Relaxed structures from a DFT study of the aqueous cleavage of the Si-N bond of Si(OH)3-NH2 (a cluster model of silicon nitride) by water; no further explicit waters

They can include metastable forms and fragments. Learned potentials proposed many of the starting structures.

The reactants' complex (7 H, 1 N, 4 O and 1 Si atoms, singlet), relaxed in B3LYP-D4 in a continuum of water:
13
pbc="F F F"
O 1.669 0.715 -0.687
Si 0.07 0.333 -0.836
O -0.551 1.088 -2.17
O -0.889 0.94 0.336
N 0.06 -1.365 -0.808
O -0.671 -0.042 2.853
H 1.938 1.622 -0.895
H -0.146 0.885 -3.026
H -0.794 0.57 1.25
H 0.773 -1.897 -1.304
H -0.821 -1.874 -0.774
H -0.879 -0.99 2.878
H 0.241 0.014 3.182

The products' complex (7 H, 1 N, 4 O and 1 Si atoms, singlet), relaxed in B3LYP-D4 in a continuum of water:
13
pbc="F F F"
O -0.103 -0.292 -1.006
Si 1.198 0.184 -0.175
O 2.368 0.309 -1.323
O 0.984 1.583 0.66
N -2.456 -0.428 0.211
O 1.639 -0.828 1.042
H -1.015 -0.348 -0.529
H 3.262 0.548 -1.035
H 0.692 2.363 0.166
H -2.958 0.463 0.177
H -2.362 -0.673 1.2
H -3.072 -1.129 -0.208
H 1.824 -1.752 0.819

An intermediate (7 H, 1 N, 4 O and 1 Si atoms, singlet), relaxed in B3LYP-D4 in a continuum of water:
13
pbc="F F F"
O 1.291 1.019 -0.154
Si 0.168 -0.224 -0.009
O -0.537 -0.884 -1.381
O -0.553 -0.446 1.494
N -1.181 1.221 -0.234
O 1.312 -1.522 0.116
H 2.209 0.714 -0.174
H -0.124 -1.714 -1.658
H -0.202 -1.205 1.982
H -1.083 1.699 -1.134
H -2.139 0.862 -0.19
H -1.1 1.939 0.492
H 1.939 -1.458 0.85
